Relaxed point defects in Sn4Se3S5 (P3m1)

Each is one defect in a periodic cell, named by the atoms that it adds and removes. Nearby atoms may have rearranged, and its site needn't be the most stable one. Unless it was free, the lattice is the bulk crystal's, which may come from another functional.

One interstitial Ag atom (AgS20Se12Sn16), relaxed in r2SCAN+rVV10 with the lattice free:
49
Lattice="-3.7415 6.4557 6.2871 7.461 -12.9239 0.0001 11.1902 6.4601 -0.0211" pbc="T T T"
Sn 9.364 -9.694 -0.005
Sn 3.779 -6.488 0.048
Sn 7.483 -6.436 -0.005
Sn 9.302 -3.242 0.009
Sn 0.006 0.048 0.047
Sn 5.578 3.209 0.009
Sn 5.609 -3.248 0.056
Sn 3.726 0.013 0.056
Sn 7.413 -0.032 0.107
Sn 1.882 -3.226 0.205
Sn 11.19 -0.005 0.173
Sn 9.326 3.225 0.173
S 14.929 -4.309 1.148
Se 13.093 -7.504 1.528
S 7.48 -4.329 1.468
Se 11.245 -4.301 1.528
S 3.726 2.174 1.468
Se 7.428 -10.705 1.575
Se 5.639 -7.606 1.575
Se 9.346 -7.532 1.578
Se 13.096 -1.173 1.604
S 11.195 2.151 1.589
Se 9.267 5.459 1.604
Se 3.775 -4.337 1.702
Se 5.563 -1.101 1.687
Se 9.325 -1.131 1.688
Se 1.866 -1.031 1.702
Se 7.417 2.173 1.688
Ag 7.426 8.59 3.493
S 13.072 1.049 4.723
S 9.314 1.065 4.695
S 11.179 4.327 4.723
S 11.223 -2.264 4.828
S 7.464 -2.206 4.8
S 3.78 -2.13 4.779
S 5.556 1.099 4.8
S 7.386 4.383 4.828
S 5.619 -5.398 4.854
S 1.869 1.097 4.853
S -0.041 4.28 4.943
S 3.699 4.29 4.875
S 1.838 7.514 4.875
S 9.259 7.568 4.947
S 7.457 10.689 4.947
S 5.625 7.551 4.965
Sn 1.902 -3.214 6.113
Sn 11.181 -0.059 6.102
Sn 9.274 3.244 6.102
Sn 7.457 -0.007 6.211
